Relaxed structures from a DFT study of Al(CH3CH(CH2)CH3)2Cp adsorbed on Al-terminated γ-TiAl(110)

They can include metastable forms and reference structures, such as a clean host or a free molecule. Learned potentials proposed many of the starting structures, and made any amorphous part.

A slab (Al65C13H23Ti48), relaxed in rev-vdW-DF2 with the first 64 atoms held:
149
Lattice="13.8647 0 0 -4.3372 13.1689 0 0 0 30" pbc="T T F"
Al 5.795 0.823 6
Al 12.727 0.823 6
Al 3.519 2.469 6
Al 10.452 2.469 6
Al 1.244 4.115 6
Al 8.177 4.115 6
Al -1.031 5.761 6
Al 5.901 5.761 6
Al 3.626 7.407 6
Al 10.559 7.407 6
Al 1.351 9.054 6
Al 8.283 9.054 6
Al -0.924 10.7 6
Al 6.008 10.7 6
Al -3.2 12.346 6
Al 3.733 12.346 6
Ti 3.466 0 7.404
Ti 10.399 0 7.404
Ti 1.191 1.646 7.404
Ti 8.123 1.646 7.404
Ti -1.084 3.292 7.404
Ti 5.848 3.292 7.404
Ti 3.573 4.938 7.404
Ti 10.505 4.938 7.404
Ti 1.298 6.584 7.404
Ti 8.23 6.584 7.404
Ti -0.978 8.23 7.404
Ti 5.955 8.23 7.404
Ti -3.253 9.877 7.404
Ti 3.679 9.877 7.404
Ti 1.404 11.523 7.404
Ti 8.337 11.523 7.404
Al 5.795 0.823 8.808
Al 12.727 0.823 8.808
Al 3.519 2.469 8.808
Al 10.452 2.469 8.808
Al 1.244 4.115 8.808
Al 8.177 4.115 8.808
Al -1.031 5.761 8.808
Al 5.901 5.761 8.808
Al 3.626 7.407 8.808
Al 10.559 7.407 8.808
Al 1.351 9.054 8.808
Al 8.283 9.054 8.808
Al -0.924 10.7 8.808
Al 6.008 10.7 8.808
Al -3.2 12.346 8.808
Al 3.733 12.346 8.808
Ti 3.466 0 10.212
Ti 10.399 0 10.212
Ti 1.191 1.646 10.212
Ti 8.123 1.646 10.212
Ti -1.084 3.292 10.212
Ti 5.848 3.292 10.212
Ti 3.573 4.938 10.212
Ti 10.505 4.938 10.212
Ti 1.298 6.584 10.212
Ti 8.23 6.584 10.212
Ti -0.978 8.23 10.212
Ti 5.955 8.23 10.212
Ti -3.253 9.877 10.212
Ti 3.679 9.877 10.212
Ti 1.404 11.523 10.212
Ti 8.337 11.523 10.212
Al 12.729 0.819 11.617
Al 3.527 2.47 11.628
Al 10.435 2.464 11.631
Al 1.245 4.117 11.623
Al 8.178 4.094 11.646
Al -1.033 5.761 11.626
Al 5.9 5.759 11.616
Al 3.622 7.41 11.627
Al 10.554 7.406 11.629
Al 1.347 9.055 11.627
Al 8.283 9.05 11.628
Al -0.925 10.698 11.627
Al 6.005 10.702 11.632
Al -3.197 12.343 11.628
Al 3.736 12.364 11.648
Al 5.814 0.834 11.65
Ti 3.48 0.005 13.041
Ti 1.202 1.65 13.031
Ti -1.078 3.292 13.037
Ti 3.568 4.938 13.031
Ti 10.505 4.945 13.041
Ti 1.288 6.583 13.044
Ti 8.221 6.571 13.049
Ti -0.99 8.22 13.05
Ti 5.952 8.235 13.035
Ti 3.676 9.89 13.046
Ti 10.609 9.869 13.05
Ti 1.403 11.526 13.04
Ti 8.337 11.515 13.043
Ti 6.057 13.159 13.05
Ti 5.853 3.29 13.064
Ti 8.134 1.654 13.217
Al 12.758 0.81 14.313
Al 3.516 2.476 14.349
Al 5.876 5.778 14.314
Al 10.523 2.486 14.36
Al 1.244 4.114 14.356
Al -1.039 5.75 14.368
Al 3.617 7.414 14.353
Al 10.543 7.393 14.374
Al 8.278 9.043 14.362
Al 1.345 9.056 14.355
Al -0.922 10.699 14.354
Al 6.007 10.694 14.363
Al -3.188 12.345 14.356
Al 5.788 0.837 14.485
Al 8.156 4.163 14.478
Al 3.741 12.343 14.452
H 11.349 1.856 16.325
Al 8.627 2.249 16.312
H 8.171 5.144 16.383
H 0.279 12.629 16.611
H 5.461 3.939 16.737
H 2.414 10.972 16.717
C 2.433 12.038 16.932
C 1.297 12.925 16.854
C 10.51 1.779 17.05
C 8.218 4.208 16.988
H 5.731 5.668 17.046
H 10.394 0.68 17.131
C 6.04 1.02 17.264
H 5.393 1.885 17.397
H 12.548 3.635 17.355
H 9.218 4.315 17.443
C 3.522 12.764 17.379
C 5.754 4.664 17.512
C 7.462 0.986 17.554
H 4.511 12.361 17.592
H 11.08 4.484 17.869
C 7.143 4.385 18.086
C 11.793 3.695 18.156
H 4.985 4.663 18.3
H 7.841 1.54 18.423
C 11.113 2.337 18.365
H 7.627 6.469 18.482
H 11.92 1.634 18.651
H 7.076 3.461 18.689
C 7.543 5.521 19.038
H 12.298 4.024 19.077
H 9.31 3.075 19.374
C 10.136 2.367 19.543
H 8.515 5.326 19.516
H 9.703 1.372 19.731
H 6.793 5.659 19.833
H 10.65 2.682 20.464

A slab (Al65C13H23Ti48), relaxed in rev-vdW-DF2 with the first 64 atoms held:
149
Lattice="13.8647 0 0 -4.3372 13.1689 0 0 0 30" pbc="T T F"
Al 5.795 0.823 6
Al 12.727 0.823 6
Al 3.519 2.469 6
Al 10.452 2.469 6
Al 1.244 4.115 6
Al 8.177 4.115 6
Al -1.031 5.761 6
Al 5.901 5.761 6
Al 3.626 7.407 6
Al 10.559 7.407 6
Al 1.351 9.054 6
Al 8.283 9.054 6
Al -0.924 10.7 6
Al 6.008 10.7 6
Al -3.2 12.346 6
Al 3.733 12.346 6
Ti 3.466 0 7.404
Ti 10.399 0 7.404
Ti 1.191 1.646 7.404
Ti 8.123 1.646 7.404
Ti -1.084 3.292 7.404
Ti 5.848 3.292 7.404
Ti 3.573 4.938 7.404
Ti 10.505 4.938 7.404
Ti 1.298 6.584 7.404
Ti 8.23 6.584 7.404
Ti -0.978 8.23 7.404
Ti 5.955 8.23 7.404
Ti -3.253 9.877 7.404
Ti 3.679 9.877 7.404
Ti 1.404 11.523 7.404
Ti 8.337 11.523 7.404
Al 5.795 0.823 8.808
Al 12.727 0.823 8.808
Al 3.519 2.469 8.808
Al 10.452 2.469 8.808
Al 1.244 4.115 8.808
Al 8.177 4.115 8.808
Al -1.031 5.761 8.808
Al 5.901 5.761 8.808
Al 3.626 7.407 8.808
Al 10.559 7.407 8.808
Al 1.351 9.054 8.808
Al 8.283 9.054 8.808
Al -0.924 10.7 8.808
Al 6.008 10.7 8.808
Al -3.2 12.346 8.808
Al 3.733 12.346 8.808
Ti 3.466 0 10.212
Ti 10.399 0 10.212
Ti 1.191 1.646 10.212
Ti 8.123 1.646 10.212
Ti -1.084 3.292 10.212
Ti 5.848 3.292 10.212
Ti 3.573 4.938 10.212
Ti 10.505 4.938 10.212
Ti 1.298 6.584 10.212
Ti 8.23 6.584 10.212
Ti -0.978 8.23 10.212
Ti 5.955 8.23 10.212
Ti -3.253 9.877 10.212
Ti 3.679 9.877 10.212
Ti 1.404 11.523 10.212
Ti 8.337 11.523 10.212
Al 5.796 0.826 11.631
Al 12.73 0.822 11.632
Al 3.522 2.471 11.631
Al 10.455 2.466 11.63
Al 1.243 4.116 11.63
Al 8.178 4.111 11.628
Al -1.034 5.761 11.632
Al 5.898 5.762 11.624
Al 3.623 7.41 11.63
Al 10.556 7.405 11.63
Al 8.283 9.049 11.63
Al 1.35 9.056 11.631
Al -0.923 10.702 11.632
Al 6.009 10.697 11.631
Al -3.198 12.348 11.632
Al 3.734 12.346 11.63
Ti 8.131 1.647 13.045
Ti 5.858 3.306 13.046
Ti 3.571 4.944 13.044
Ti 10.497 4.927 13.049
Ti 1.291 6.586 13.047
Ti 8.215 6.561 13.049
Ti -0.98 8.234 13.048
Ti 5.951 8.224 13.047
Ti -3.249 9.881 13.046
Ti 8.341 11.517 13.049
Ti 6.066 13.162 13.048
Ti 3.47 0.005 13.052
Ti 1.197 1.65 13.052
Ti -1.081 3.292 13.05
Ti 3.68 9.881 13.051
Ti 1.407 11.53 13.053
Al 10.556 7.405 14.349
Al 5.804 0.837 14.367
Al 12.732 0.819 14.367
Al 3.53 2.48 14.367
Al 10.457 2.46 14.359
Al 1.246 4.119 14.367
Al 8.172 4.098 14.41
Al -1.039 5.762 14.367
Al 5.887 5.756 14.381
Al 3.618 7.409 14.358
Al 8.283 9.042 14.355
Al 1.348 9.056 14.366
Al -0.923 10.702 14.368
Al 6.013 10.693 14.368
Al -3.197 12.347 14.368
Al 3.737 12.35 14.368
H 8.738 6.545 16.667
H 6.101 7.079 16.984
C 8.01 5.86 17.105
H 8.225 8.834 17.129
C 6.582 6.119 17.181
H 9.139 3.935 17.299
C 8.178 4.447 17.252
H 10.669 9.3 17.283
H 8.979 11.19 17.293
C 5.941 4.878 17.439
C 6.917 3.865 17.471
H 4.871 4.743 17.59
H 6.731 2.811 17.666
H 10.3 7.74 18.053
C 10.131 8.829 18.121
C 8.643 9.184 18.101
C 8.458 10.705 18.135
H 7.393 10.978 18.073
Al 7.649 6.525 19.089
H 10.594 9.175 19.061
H 8.86 11.12 19.074
C 7.884 8.479 19.241
H 6.861 8.901 19.317
H 10.217 5.758 19.792
H 10.007 4.038 20.191
H 8.366 8.729 20.206
H 7.407 4.254 20.28
C 10.086 5.047 20.629
C 7.563 5.293 20.617
H 11.008 5.085 21.229
H 6.688 5.547 21.242
C 8.848 5.369 21.471
H 8.957 6.403 21.851
H 8.674 3.389 22.353
C 8.768 4.436 22.683
H 9.668 4.513 23.313
H 7.893 4.67 23.307

A slab (Al65C13H23Ti48), relaxed in rev-vdW-DF2 with the first 64 atoms held:
149
Lattice="13.8647 0 0 -4.3372 13.1689 0 0 0 30" pbc="T T F"
Al 5.795 0.823 6
Al 12.727 0.823 6
Al 3.519 2.469 6
Al 10.452 2.469 6
Al 1.244 4.115 6
Al 8.177 4.115 6
Al -1.031 5.761 6
Al 5.901 5.761 6
Al 3.626 7.407 6
Al 10.559 7.407 6
Al 1.351 9.054 6
Al 8.283 9.054 6
Al -0.924 10.7 6
Al 6.008 10.7 6
Al -3.2 12.346 6
Al 3.733 12.346 6
Ti 3.466 0 7.404
Ti 10.399 0 7.404
Ti 1.191 1.646 7.404
Ti 8.123 1.646 7.404
Ti -1.084 3.292 7.404
Ti 5.848 3.292 7.404
Ti 3.573 4.938 7.404
Ti 10.505 4.938 7.404
Ti 1.298 6.584 7.404
Ti 8.23 6.584 7.404
Ti -0.978 8.23 7.404
Ti 5.955 8.23 7.404
Ti -3.253 9.877 7.404
Ti 3.679 9.877 7.404
Ti 1.404 11.523 7.404
Ti 8.337 11.523 7.404
Al 5.795 0.823 8.808
Al 12.727 0.823 8.808
Al 3.519 2.469 8.808
Al 10.452 2.469 8.808
Al 1.244 4.115 8.808
Al 8.177 4.115 8.808
Al -1.031 5.761 8.808
Al 5.901 5.761 8.808
Al 3.626 7.407 8.808
Al 10.559 7.407 8.808
Al 1.351 9.054 8.808
Al 8.283 9.054 8.808
Al -0.924 10.7 8.808
Al 6.008 10.7 8.808
Al -3.2 12.346 8.808
Al 3.733 12.346 8.808
Ti 3.466 0 10.212
Ti 10.399 0 10.212
Ti 1.191 1.646 10.212
Ti 8.123 1.646 10.212
Ti -1.084 3.292 10.212
Ti 5.848 3.292 10.212
Ti 3.573 4.938 10.212
Ti 10.505 4.938 10.212
Ti 1.298 6.584 10.212
Ti 8.23 6.584 10.212
Ti -0.978 8.23 10.212
Ti 5.955 8.23 10.212
Ti -3.253 9.877 10.212
Ti 3.679 9.877 10.212
Ti 1.404 11.523 10.212
Ti 8.337 11.523 10.212
Al 5.799 0.818 11.635
Al 12.725 0.82 11.624
Al 3.526 2.467 11.631
Al 10.46 2.464 11.624
Al 1.25 4.107 11.626
Al 8.18 4.121 11.621
Al -1.028 5.748 11.619
Al 5.896 5.778 11.629
Al 3.625 7.43 11.638
Al 10.552 7.397 11.615
Al 8.276 9.048 11.616
Al 1.363 9.065 11.649
Al -0.912 10.7 11.621
Al 5.996 10.704 11.634
Al -3.198 12.342 11.625
Al 3.713 12.348 11.654
Ti 1.203 1.633 13.046
Ti 8.139 1.673 13.039
Ti -1.07 3.286 13.044
Ti 5.865 3.324 13.039
Ti 3.574 4.944 13.038
Ti 10.513 4.933 13.033
Ti 1.292 6.561 13.046
Ti 8.22 6.581 13.032
Ti -0.99 8.187 13.007
Ti 10.598 9.852 13.019
Ti 8.327 11.506 13.015
Ti -0.864 13.165 13.041
Ti 5.952 8.275 13.06
Ti 6.035 13.151 13.061
Ti 3.702 9.959 13.155
Ti 1.401 11.507 13.155
Al 12.729 0.803 14.339
Al 5.81 0.877 14.331
Al 10.46 2.471 14.347
Al 3.632 7.416 14.338
Al 8.298 9.034 14.328
Al -1.001 10.658 14.295
Al -3.218 12.322 14.347
Al 3.537 2.475 14.354
Al 1.255 4.106 14.365
Al 8.187 4.125 14.361
Al -1.025 5.754 14.366
Al 5.895 5.786 14.357
Al 10.56 7.395 14.35
Al 1.326 8.95 14.461
Al 6.038 10.704 14.556
Al 3.742 12.422 14.571
Al 1.272 11.136 15.914
H 0.437 8.302 16.244
H 10.607 0.38 16.542
H -0.104 12.988 16.65
C 5.751 12.613 16.727
C 0.834 9.201 16.778
H 7.423 11.138 16.784
C 6.35 11.328 16.762
H 5.892 0.23 17.019
H 3.465 8.322 17
C 4.363 12.468 16.958
H 2.434 6.873 17.116
H -0.134 9.655 17.087
C 5.318 10.379 17.069
H 8.015 0.121 17.158
H 5.464 9.309 17.206
C 4.114 11.08 17.202
C 0.786 12.619 17.2
H 3.165 10.642 17.503
C 2.762 7.78 17.652
C 1.555 8.644 18.023
H 0.204 6.962 18.313
H -1.587 11.876 18.358
H 3.312 7.458 18.551
H 1.913 9.488 18.64
C 0.439 12.627 18.701
H 4.437 0.489 18.928
C 0.583 7.826 18.884
H -0.442 10.644 18.949
C -0.733 11.701 19.034
H -0.285 8.424 19.2
H 2.469 13.046 19.401
H 2.02 11.331 19.477
C 1.638 12.355 19.608
H 1.079 7.442 19.789
H -1.081 11.863 20.065
H 1.361 12.47 20.667

A slab (Al65C13H23Ti48), relaxed in rev-vdW-DF2 with the first 64 atoms held:
149
Lattice="13.8647 0 0 -4.3372 13.1689 0 0 0 30" pbc="T T F"
Al 5.795 0.823 6
Al 12.727 0.823 6
Al 3.519 2.469 6
Al 10.452 2.469 6
Al 1.244 4.115 6
Al 8.177 4.115 6
Al -1.031 5.761 6
Al 5.901 5.761 6
Al 3.626 7.407 6
Al 10.559 7.407 6
Al 1.351 9.054 6
Al 8.283 9.054 6
Al -0.924 10.7 6
Al 6.008 10.7 6
Al -3.2 12.346 6
Al 3.733 12.346 6
Ti 3.466 0 7.404
Ti 10.399 0 7.404
Ti 1.191 1.646 7.404
Ti 8.123 1.646 7.404
Ti -1.084 3.292 7.404
Ti 5.848 3.292 7.404
Ti 3.573 4.938 7.404
Ti 10.505 4.938 7.404
Ti 1.298 6.584 7.404
Ti 8.23 6.584 7.404
Ti -0.978 8.23 7.404
Ti 5.955 8.23 7.404
Ti -3.253 9.877 7.404
Ti 3.679 9.877 7.404
Ti 1.404 11.523 7.404
Ti 8.337 11.523 7.404
Al 5.795 0.823 8.808
Al 12.727 0.823 8.808
Al 3.519 2.469 8.808
Al 10.452 2.469 8.808
Al 1.244 4.115 8.808
Al 8.177 4.115 8.808
Al -1.031 5.761 8.808
Al 5.901 5.761 8.808
Al 3.626 7.407 8.808
Al 10.559 7.407 8.808
Al 1.351 9.054 8.808
Al 8.283 9.054 8.808
Al -0.924 10.7 8.808
Al 6.008 10.7 8.808
Al -3.2 12.346 8.808
Al 3.733 12.346 8.808
Ti 3.466 0 10.212
Ti 10.399 0 10.212
Ti 1.191 1.646 10.212
Ti 8.123 1.646 10.212
Ti -1.084 3.292 10.212
Ti 5.848 3.292 10.212
Ti 3.573 4.938 10.212
Ti 10.505 4.938 10.212
Ti 1.298 6.584 10.212
Ti 8.23 6.584 10.212
Ti -0.978 8.23 10.212
Ti 5.955 8.23 10.212
Ti -3.253 9.877 10.212
Ti 3.679 9.877 10.212
Ti 1.404 11.523 10.212
Ti 8.337 11.523 10.212
Al 5.795 0.822 11.63
Al 12.725 0.827 11.629
Al 3.518 2.467 11.631
Al 10.449 2.472 11.631
Al 1.243 4.113 11.631
Al 8.174 4.116 11.632
Al -1.032 5.761 11.63
Al 5.9 5.759 11.632
Al 3.625 7.405 11.632
Al 10.558 7.41 11.63
Al 1.353 9.051 11.631
Al 8.284 9.058 11.63
Al -0.92 10.697 11.629
Al 6.012 10.702 11.632
Al -3.196 12.345 11.623
Al 3.736 12.346 11.631
Ti 10.405 0.009 13.05
Ti 1.182 1.633 13.044
Ti 12.774 3.292 13.044
Ti 10.501 4.945 13.048
Ti 8.227 6.59 13.048
Ti 5.953 8.225 13.048
Ti -3.247 9.884 13.045
Ti 3.683 9.873 13.049
Ti 1.412 11.521 13.046
Ti -0.871 13.162 13.044
Ti 8.12 1.646 13.051
Ti 5.842 3.288 13.052
Ti 3.569 4.933 13.052
Ti 1.295 6.577 13.053
Ti -0.977 8.226 13.05
Ti 8.353 11.547 13.051
Al 5.792 0.818 14.366
Al 12.729 0.839 14.402
Al 3.509 2.457 14.367
Al 10.448 2.477 14.362
Al 1.236 4.101 14.367
Al 8.173 4.119 14.367
Al -1.035 5.757 14.368
Al 5.9 5.759 14.369
Al 3.626 7.404 14.369
Al 10.555 7.414 14.364
Al 1.355 9.05 14.366
Al 8.287 9.065 14.352
Al -0.914 10.699 14.355
Al 6.013 10.702 14.354
Al 3.74 12.344 14.367
Al -3.189 12.352 14.391
H 7.894 11.451 16.762
H -3.305 10.961 16.883
H 8.699 9.157 17.122
C -3.788 11.914 17.107
C 8.64 12.142 17.159
C 12.796 0.382 17.332
H 8.182 6.734 17.252
C -3.153 13.165 17.324
H 2.26 0.151 17.396
H 11.832 0.878 17.439
C 0.192 0.989 17.447
H 6.322 8.469 17.35
H 0.373 2.046 17.633
H 9.775 7.084 17.965
C 8.693 7.249 18.082
C 8.36 8.744 18.099
C 6.846 8.952 18.191
H 6.572 10.021 18.183
H 8.379 6.775 19.027
H 6.458 8.519 19.128
Al 9.178 11.458 19.095
C 9.095 9.491 19.228
H 10.152 9.155 19.262
H -2.031 11.379 20.109
H 8.67 9.187 20.204
H 0.105 0.526 20.281
H -1.726 13.075 20.544
C 9.39 12.674 20.623
C -2.029 12.095 20.949
H 8.414 12.753 21.139
C -3.401 12.195 21.622
H -1.254 11.766 21.656
H -3.677 11.184 21.979
H 1.29 0.966 22.541
C -3.33 13.114 22.846
H 0.033 0.006 23.354
H -2.586 12.761 23.576
